Relaxed crystal structures

CaMgSn (Pnma), relaxed in PBE:
{"group": "Pnma", "cell": {"a": 7.875, "b": 4.719, "c": 8.817}, "sites": [["Ca", "4c", 0.0196, 0.25, 0.6837], ["Mg", "4c", 0.1443, 0.25, 0.0627], ["Sn", "4c", 0.265, 0.25, 0.3835]]}

BaMg2Si2 (I4/mmm), relaxed in PBE:
{"group": "I4/mmm", "cell": {"a": 4.652, "c": 11.079}, "sites": [["Ba", "2a", 0, 0, 0], ["Mg", "4d", 0, 0.5, 0.25], ["Si", "4e", 0, 0, 0.3882]]}

MgNiBi (F-43m), relaxed in PBE:
{"group": "F-43m", "cell": {"a": 6.278}, "sites": [["Mg", "4a", 0, 0, 0], ["Ni", "4c", 0.25, 0.25, 0.25], ["Bi", "4b", 0.5, 0.5, 0.5]]}

CaMgSi (P4/nmm), relaxed in PBE:
{"group": "P4/nmm", "origin": 2, "cell": {"a": 4.381, "c": 7.325}, "sites": [["Mg", "2a", 0.75, 0.25, 0], ["Ca", "2c", 0.25, 0.25, 0.6542], ["Si", "2c", 0.25, 0.25, 0.2327]]}

MgZrBi (P4/nmm), relaxed in PBE:
{"group": "P4/nmm", "origin": 2, "cell": {"a": 4.434, "c": 7.567}, "sites": [["Zr", "2a", 0.75, 0.25, 0], ["Mg", "2c", 0.25, 0.25, 0.6937], ["Bi", "2c", 0.25, 0.25, 0.2962]]}

MgZrSb (P4/nmm), relaxed in PBE:
{"group": "P4/nmm", "origin": 2, "cell": {"a": 4.367, "c": 7.398}, "sites": [["Zr", "2a", 0.75, 0.25, 0], ["Mg", "2c", 0.25, 0.25, 0.6788], ["Sb", "2c", 0.25, 0.25, 0.2873]]}

MgHfBi (P4/nmm), relaxed in PBE:
{"group": "P4/nmm", "origin": 2, "cell": {"a": 4.392, "c": 7.587}, "sites": [["Hf", "2a", 0.75, 0.25, 0], ["Mg", "2c", 0.25, 0.25, 0.6982], ["Bi", "2c", 0.25, 0.25, 0.2995]]}

MgNbSn (P4/nmm), relaxed in PBE:
{"group": "P4/nmm", "origin": 2, "cell": {"a": 4.178, "c": 7.371}, "sites": [["Nb", "2a", 0.75, 0.25, 0], ["Mg", "2c", 0.25, 0.25, 0.6788], ["Sn", "2c", 0.25, 0.25, 0.2824]]}
